Relaxed structures from a DFT study of a free-standing (112) film of 3 cation layers cut from tetragonal (P42/nmc) HfO2; indexed on a 3.6 × 3.6 × 5.2 Å cell, bare

They can include metastable forms, forms that only their symmetry keeps from distorting, and reference structures, such as a clean host or a free molecule. Many lattices were held, and may come from another functional. Learned potentials proposed many of the starting structures, and made any amorphous part.

A film (6 Hf and 12 O atoms), relaxed in r2SCAN+rVV10:
18
Lattice="5.0421 0 0 0 7.2123 0 0 0 19.3" pbc="T T F"
O 1.832 5.707 7.014
O 4.234 2.947 7.431
O 1.754 1.977 7.878
Hf 2.749 4.134 7.939
Hf 2.451 0.032 8.053
O 3.892 5.826 8.396
Hf 0.148 2.346 9.076
O 1.262 4.18 9.405
O 1.281 7.041 9.648
O 3.758 0.904 9.652
O 3.776 3.764 9.896
Hf 4.891 5.599 10.224
O 1.147 2.119 10.904
Hf 2.588 0.7 11.247
Hf 2.29 3.811 11.361
O 3.285 5.967 11.422
O 0.805 4.997 11.869
O 3.207 2.238 12.286

A film (6 Hf and 12 O atoms), relaxed in r2SCAN+rVV10 with its symmetry held:
18
Lattice="5.0421 0 0 0 7.2123 0 0 0 18.4" pbc="T T F"
O 1.697 1.954 6.992
O 3.345 5.56 6.992
Hf 2.357 0.129 7.51
O 4.127 2.414 7.525
Hf 2.685 3.735 7.51
O 0.915 6.02 7.525
O 3.735 0.193 9.054
O 1.308 3.799 9.054
Hf 0.072 2.169 9.2
Hf 4.97 5.775 9.2
O 1.308 0.539 9.346
O 3.735 4.145 9.346
Hf 2.685 0.603 10.89
O 4.127 1.924 10.875
Hf 2.357 4.209 10.89
O 0.915 5.53 10.875
O 1.697 2.384 11.408
O 3.345 5.991 11.408
